Relaxed structures: P63/m Nb3Se4(10-10) on P-4m2 InGaAs2(100) [zincblende (110)]

2 cells of Nb3Se4(10-10) on 3 of InGaAs2(100), with [0001] along [011]; the film is strained by +4.3% and +0.9% in the plane and −1.8% along its normal. The learned potential PET-MAD placed the film on the substrate, for up to three pairs of terminations. DFT then relaxed up to 6 Å on each side of the interface, with the rest of the substrate held and the rest of the film rigid, and the same atoms of each slab alone.

The interface (36 As, 18 Ga, 18 In, 24 Nb and 32 Se atoms), relaxed in r2SCAN+rVV10:
128
Lattice="4.1287 5.929 0 -8.2574 5.929 0 0 0 53.76" pbc="T T F"
As -0.004 1.472 6.583
As -4.133 7.401 6.583
As -0.004 7.401 6.583
Ga -2.068 2.571 7.351
Ga -6.197 8.5 7.351
Ga -2.068 8.5 7.351
In 0.001 0.029 8.817
In -4.128 5.958 8.817
In 0.001 5.958 8.817
As -2.065 4.346 9.012
As 2.063 4.346 9.012
As -2.065 10.274 9.012
As 0.002 1.565 10.988
As -4.127 7.494 10.988
As 0.002 7.494 10.988
Ga -2.063 2.944 11.053
Ga -6.191 8.873 11.053
Ga -2.063 8.873 11.053
In 0 0 13.089
As -2.064 4.327 13.089
As 2.064 4.327 13.089
In -4.129 5.929 13.089
In 0 5.929 13.089
As -2.064 10.256 13.089
As 0 1.602 15.153
Ga -2.064 2.965 15.153
Ga 2.064 2.965 15.153
As -4.129 7.531 15.153
As 0 7.531 15.153
Ga -2.064 8.893 15.153
In 0 0 17.218
As -2.064 4.327 17.218
As 2.064 4.327 17.218
In -4.129 5.929 17.218
In 0 5.929 17.218
As -2.064 10.256 17.218
As 0 1.602 19.282
Ga -2.064 2.965 19.282
Ga 2.064 2.965 19.282
As -4.129 7.531 19.282
As 0 7.531 19.282
Ga -2.064 8.893 19.282
In 0 0 21.346
As -2.064 4.327 21.346
As 2.064 4.327 21.346
In -4.129 5.929 21.346
In 0 5.929 21.346
As -2.064 10.256 21.346
As 0 1.602 23.411
Ga -2.064 2.965 23.411
Ga 2.064 2.965 23.411
As -4.129 7.531 23.411
As 0 7.531 23.411
Ga -2.064 8.893 23.411
As -2.075 10.254 25.439
In -4.143 11.821 25.425
As -2.085 4.337 25.479
As 2.047 4.31 25.474
In -0.014 5.94 25.48
In -4.147 5.958 25.507
As -0.03 1.53 27.473
As -0.033 7.666 27.498
Ga -6.236 8.806 27.488
Ga -1.999 2.993 27.561
Ga -2.15 9.012 27.561
As -4.127 7.486 27.657
In -0.163 5.719 29.142
In -4.227 5.451 29.361
As 1.723 3.972 29.701
As -2.267 10.087 29.72
In 0.079 0.231 29.767
As -2.016 4.074 29.805
Nb 0.033 2.678 31.633
Nb 2.136 5.445 31.743
Se -6.182 7.147 32.117
Se -4.118 10.024 32.403
Se -2.047 1.844 32.918
Se -0.042 4.867 32.981
Nb 0.081 0.469 33.578
Nb 2.009 3.344 33.616
Se -6.254 4.926 34.986
Se -4.221 7.855 34.985
Se -2.69 4.536 35.433
Se -0.633 7.505 35.436
Se 0.476 2.271 35.484
Se 2.566 5.248 35.458
Nb -2.211 1.986 35.784
Nb -0.139 4.96 35.789
Nb -4.723 6.026 36.748
Nb -2.671 8.995 36.723
Nb -7.637 5.884 36.955
Nb -5.572 8.848 36.955
Nb -1.918 4.022 37.876
Nb 0.147 6.987 37.876
Se -1.433 1.475 38.214
Se -4.634 3.754 38.233
Se 0.632 4.44 38.214
Se -2.569 6.718 38.233
Se -6.088 7 38.719
Se -4.024 9.964 38.719
Nb -4.154 5.618 40.179
Nb -2.089 8.582 40.179
Se -2.063 4.169 40.632
Se 0.002 7.134 40.632
Se -6.196 4.839 41.594
Se -4.131 7.803 41.594
Nb -4.102 3.392 42.049
Nb -2.038 6.356 42.049
Se -2.231 2.03 43.62
Se -0.167 4.994 43.62
Se -6.91 7.588 43.853
Se -4.846 10.553 43.853
Se -3.691 5.307 43.992
Se -1.626 8.271 43.992
Nb -6.406 5.031 44.279
Nb -4.341 7.996 44.279
Nb -0.679 3.142 45.382
Nb 1.386 6.107 45.382
Nb -3.627 3.042 45.535
Nb -1.562 6.006 45.535
Nb -6.246 7.145 46.236
Nb -4.182 10.11 46.236
Se -5.797 4.621 46.794
Se -3.732 7.585 46.794
Se -0.562 0.826 46.923
Se 1.502 3.79 46.923
Se -2.09 4.17 47.266
Se -0.026 7.134 47.266

The strained slab of P63/m Nb3Se4(10-10) alone (24 Nb and 32 Se atoms), relaxed in r2SCAN+rVV10:
56
Lattice="4.1287 5.929 0 -8.2574 5.929 0 0 0 28.8" pbc="T T F"
Nb 0.005 2.552 6.634
Nb 2.069 5.517 6.634
Se -6.236 7.064 6.817
Se -4.172 10.029 6.817
Se -2.157 1.862 7.855
Se -0.093 4.827 7.855
Nb -0.012 0.351 8.307
Nb 2.052 3.315 8.307
Se -6.346 4.892 9.813
Se -4.282 7.857 9.813
Se 0.446 2.241 10.285
Se -2.746 4.512 10.303
Se 2.511 5.206 10.285
Se -0.682 7.476 10.303
Nb -2.269 1.971 10.663
Nb -0.205 4.936 10.663
Nb -4.802 6.011 11.577
Nb -2.738 8.976 11.577
Nb -7.698 5.854 11.815
Nb -5.633 8.818 11.815
Nb -1.979 3.992 12.735
Nb 0.086 6.956 12.735
Se -1.494 1.445 13.073
Se -4.695 3.724 13.093
Se 0.571 4.41 13.073
Se -2.63 6.688 13.093
Se -6.149 6.969 13.578
Se -4.085 9.934 13.578
Nb -4.215 5.587 15.039
Nb -2.15 8.552 15.039
Se -2.124 4.139 15.492
Se -0.059 7.104 15.492
Se -6.257 4.809 16.453
Se -4.192 7.773 16.453
Nb -4.163 3.362 16.908
Nb -2.099 6.326 16.908
Se -2.292 2 18.48
Se -0.228 4.964 18.48
Se -6.971 7.558 18.712
Se -4.907 10.523 18.712
Se -3.752 5.277 18.851
Se -1.687 8.241 18.851
Nb -6.467 5.001 19.138
Nb -4.403 7.966 19.138
Nb -0.74 3.112 20.242
Nb 1.325 6.077 20.242
Nb -3.688 3.011 20.395
Nb -1.623 5.976 20.395
Nb -6.307 7.115 21.096
Nb -4.243 10.079 21.096
Se -5.858 4.59 21.654
Se -3.793 7.555 21.654
Se -0.623 0.795 21.782
Se 1.441 3.76 21.782
Se -2.151 4.139 22.126
Se -0.087 7.104 22.126

The interface (36 As, 18 Ga, 18 In, 24 Nb and 32 Se atoms), relaxed in r2SCAN+rVV10:
128
Lattice="4.1287 5.929 0 -8.2574 5.929 0 0 0 53.76" pbc="T T F"
As -2.07 4.101 6.595
As 2.058 4.101 6.595
As -2.07 10.031 6.595
In -4.135 5.509 7.233
In -0.006 5.509 7.233
In -4.135 11.438 7.233
As 0 1.605 8.842
Ga -2.063 2.978 8.795
Ga 2.066 2.978 8.795
As -4.128 7.534 8.842
As 0 7.534 8.842
Ga -2.063 8.907 8.795
As -2.064 4.307 10.911
As 2.065 4.307 10.911
In -4.128 5.923 10.934
In 0.001 5.923 10.934
As -2.064 10.236 10.911
In -4.128 11.852 10.934
As 0 1.602 12.983
Ga -2.064 2.965 12.983
Ga 2.064 2.965 12.983
As -4.129 7.531 12.983
As 0 7.531 12.983
Ga -2.064 8.893 12.983
In 0 0 15.047
As -2.064 4.327 15.047
As 2.064 4.327 15.047
In -4.129 5.929 15.047
In 0 5.929 15.047
As -2.064 10.256 15.047
As 0 1.602 17.111
Ga -2.064 2.965 17.111
Ga 2.064 2.965 17.111
As -4.129 7.531 17.111
As 0 7.531 17.111
Ga -2.064 8.893 17.111
In 0 0 19.176
As -2.064 4.327 19.176
As 2.064 4.327 19.176
In -4.129 5.929 19.176
In 0 5.929 19.176
As -2.064 10.256 19.176
As 0 1.602 21.24
Ga -2.064 2.965 21.24
Ga 2.064 2.965 21.24
As -4.129 7.531 21.24
As 0 7.531 21.24
Ga -2.064 8.893 21.24
In 0 0 23.305
As -2.064 4.327 23.305
As 2.064 4.327 23.305
In -4.129 5.929 23.305
In 0 5.929 23.305
As -2.064 10.256 23.305
Ga -2.066 2.946 25.335
Ga -2.089 8.881 25.332
As -0.004 1.593 25.387
As -4.141 7.494 25.41
As -0.008 7.515 25.388
Ga -6.186 8.892 25.359
As -2.133 10.377 27.321
As -2.085 4.234 27.404
As 2.131 4.317 27.446
In -0.015 5.817 27.391
In -4.072 5.901 27.524
In -0.061 0.175 27.605
Ga -2.302 8.56 28.875
Ga -6.255 8.449 29.133
As -0.461 7.173 29.613
Ga -1.925 3.337 29.747
As -0.059 1.557 29.837
As -4.141 7.341 29.78
Nb -2.015 5.862 31.541
Nb 0.114 8.68 31.634
Se 0.014 4.403 32.025
Se 2.09 7.295 32.279
Se -4.084 5.037 32.846
Se -2.052 8.047 32.895
Nb -1.966 3.644 33.499
Nb -0.021 6.516 33.516
Se -0.03 2.183 34.896
Se 2.004 5.116 34.893
Se -4.717 7.724 35.347
Se -1.55 5.462 35.4
Se 0.537 8.428 35.37
Se -2.66 10.694 35.352
Nb -4.24 5.174 35.7
Nb -2.165 8.146 35.702
Nb 3.556 6.25 36.636
Nb 1.504 3.285 36.657
Nb -1.409 3.139 36.869
Nb 0.655 6.104 36.869
Nb -3.948 7.206 37.789
Nb -1.883 10.171 37.789
Se -3.462 4.66 38.127
Se -6.663 6.938 38.147
Se -1.398 7.624 38.127
Se -4.599 9.903 38.147
Se 0.139 4.255 38.632
Se 2.204 7.219 38.632
Nb -6.183 8.802 40.093
Nb -4.119 11.766 40.093
Se -4.092 7.354 40.546
Se -2.028 10.318 40.546
Se 0.032 2.094 41.507
Se 2.096 5.059 41.507
Nb -6.132 6.576 41.962
Nb -4.067 9.541 41.962
Se -4.261 5.214 43.533
Se -2.196 8.178 43.533
Se -0.683 4.844 43.766
Se 1.382 7.808 43.766
Se -5.721 8.491 43.905
Se -3.656 11.456 43.905
Nb -0.178 2.287 44.192
Nb 1.886 5.251 44.192
Nb -2.708 6.327 45.295
Nb -0.644 9.291 45.295
Nb -5.656 6.226 45.449
Nb -3.592 9.19 45.449
Nb -0.019 4.4 46.149
Nb 2.046 7.365 46.149
Se 0.431 1.876 46.708
Se 2.495 4.84 46.708
Se -2.592 4.01 46.836
Se -0.528 6.974 46.836
Se -4.12 7.354 47.179
Se -2.056 10.318 47.179

The interface (36 As, 18 Ga, 18 In, 24 Nb and 32 Se atoms), relaxed in r2SCAN+rVV10:
128
Lattice="4.1287 5.929 0 -8.2574 5.929 0 0 0 56" pbc="T T F"
As -0.004 1.472 7.616
As -4.133 7.401 7.616
As -0.004 7.401 7.616
Ga -2.068 2.571 8.384
Ga -6.197 8.5 8.384
Ga -2.068 8.5 8.384
In 0.001 0.029 9.851
In -4.128 5.958 9.851
In 0.001 5.958 9.851
As -2.065 4.346 10.045
As 2.063 4.346 10.045
As -2.065 10.274 10.045
As 0.002 1.565 12.021
As -4.127 7.494 12.021
As 0.002 7.494 12.021
Ga -2.063 2.944 12.087
Ga -6.191 8.873 12.087
Ga -2.063 8.873 12.087
In 0 0 14.122
As -2.064 4.327 14.122
As 2.064 4.327 14.122
In -4.129 5.929 14.122
In 0 5.929 14.122
As -2.064 10.256 14.122
As 0 1.602 16.187
Ga -2.064 2.965 16.187
Ga 2.064 2.965 16.187
As -4.129 7.531 16.187
As 0 7.531 16.187
Ga -2.064 8.893 16.187
In 0 0 18.251
As -2.064 4.327 18.251
As 2.064 4.327 18.251
In -4.129 5.929 18.251
In 0 5.929 18.251
As -2.064 10.256 18.251
As 0 1.602 20.315
Ga -2.064 2.965 20.315
Ga 2.064 2.965 20.315
As -4.129 7.531 20.315
As 0 7.531 20.315
Ga -2.064 8.893 20.315
In 0 0 22.38
As -2.064 4.327 22.38
As 2.064 4.327 22.38
In -4.129 5.929 22.38
In 0 5.929 22.38
As -2.064 10.256 22.38
As 0 1.602 24.444
Ga -2.064 2.965 24.444
Ga 2.064 2.965 24.444
As -4.129 7.531 24.444
As 0 7.531 24.444
Ga -2.064 8.893 24.444
In -0.007 0.014 26.506
As 2.064 4.329 26.474
In -4.124 5.938 26.526
In -0.019 5.915 26.503
As -2.07 10.266 26.474
As -2.085 4.295 26.556
Ga -2.078 8.943 28.546
As 0.002 1.663 28.563
Ga 2.085 3.014 28.551
As -4.121 7.548 28.608
As -0.044 7.532 28.588
Ga -2.099 2.95 28.674
In -4.148 11.548 30.208
In -0.047 5.552 30.252
In -4.128 5.694 30.443
As 2.05 4.152 30.696
As -2.086 10.1 30.669
As -2.113 4.109 30.872
Se -6.371 6.65 33.127
Se -4.273 9.531 33.313
Se -2.846 6.336 33.441
Se -0.712 9.148 33.382
Se 2.316 7.055 33.525
Se 0.291 4.104 33.58
Nb -2.246 3.688 33.952
Nb -0.22 6.635 34.081
Nb -6.071 8.493 34.925
Nb -3.787 11.525 34.904
Nb -5.028 5.42 34.968
Nb -2.65 8.665 35.051
Nb -0.438 4.504 36.042
Nb 1.656 7.514 36.034
Se 0.184 1.864 36.413
Se -3 4.104 36.39
Se 2.3 4.82 36.373
Se -0.879 7.066 36.498
Se -4.479 7.447 36.631
Se -2.427 10.466 36.833
Nb 1.859 2.913 38.291
Nb 3.923 5.877 38.291
Se -0.232 4.361 38.744
Se 1.832 7.325 38.744
Se -6.421 6.656 39.706
Se -4.357 9.62 39.706
Nb -0.257 2.174 40.16
Nb 1.807 5.138 40.16
Se -2.198 3.563 41.62
Se -0.133 6.528 41.62
Se 1.326 3.279 42.101
Se 3.391 6.243 42.101
Se -3.735 6.93 42.128
Se -1.671 9.894 42.128
Nb -6.283 6.508 42.465
Nb -4.218 9.472 42.465
Nb -1.678 5.408 43.38
Nb 0.386 8.372 43.38
Nb -0.86 2.61 43.621
Nb 1.205 5.575 43.621
Nb -4.507 7.453 44.533
Nb -2.443 10.418 44.533
Se -3.86 4.762 44.898
Se -7.056 7.035 44.875
Se -1.795 7.726 44.898
Se -4.992 10 44.875
Se -0.343 4.457 45.385
Se 1.721 7.421 45.385
Nb -2.261 5.838 46.858
Nb -0.197 8.803 46.858
Se -4.409 7.356 47.324
Se -2.345 10.32 47.324
Se -2.281 3.652 48.348
Se -0.217 6.617 48.348
Nb -4.29 5.066 48.524
Nb -2.226 8.03 48.524

The strained slab of P63/m Nb3Se4(10-10) alone (24 Nb and 32 Se atoms), relaxed in r2SCAN+rVV10:
56
Lattice="4.1287 5.929 0 -8.2574 5.929 0 0 0 28.8" pbc="T T F"
Se -6.404 6.567 6.758
Se -4.34 9.531 6.758
Se -2.838 6.194 7.017
Se -0.773 9.158 7.017
Se 0.171 4.069 7.151
Se 2.235 7.033 7.151
Nb -2.35 3.628 7.698
Nb -0.286 6.593 7.698
Nb -5.941 8.454 8.464
Nb -3.877 11.419 8.464
Nb -4.983 5.512 8.61
Nb -2.919 8.477 8.61
Nb -0.457 4.492 9.672
Nb 1.607 7.457 9.672
Se 0.207 1.8 9.969
Se 2.271 4.765 9.969
Se -3.013 4.077 10.108
Se -0.949 7.042 10.108
Se -4.521 7.403 10.335
Se -2.457 10.367 10.335
Nb 1.855 2.85 11.892
Nb 3.919 5.815 11.892
Se -0.236 4.299 12.345
Se 1.828 7.263 12.345
Se -6.425 6.594 13.307
Se -4.36 9.558 13.307
Nb -0.261 2.111 13.762
Nb 1.803 5.076 13.762
Se -2.202 3.501 15.221
Se -0.137 6.466 15.221
Se 1.322 3.216 15.703
Se 3.387 6.181 15.703
Se -3.739 6.868 15.729
Se -1.675 9.832 15.729
Nb -6.287 6.445 16.066
Nb -4.222 9.41 16.066
Nb -1.682 5.345 16.981
Nb 0.382 8.31 16.981
Nb -0.864 2.548 17.222
Nb 1.201 5.512 17.222
Nb -4.511 7.391 18.135
Nb -2.447 10.355 18.135
Se -3.863 4.699 18.499
Se -7.06 6.973 18.476
Se -1.799 7.664 18.499
Se -4.996 9.937 18.476
Se -0.347 4.394 18.986
Se 1.717 7.359 18.986
Nb -2.265 5.776 20.46
Nb -0.201 8.741 20.46
Se -4.413 7.293 20.925
Se -2.348 10.258 20.925
Se -2.285 3.59 21.949
Se -0.221 6.554 21.949
Nb -4.294 5.003 22.125
Nb -2.23 7.968 22.125
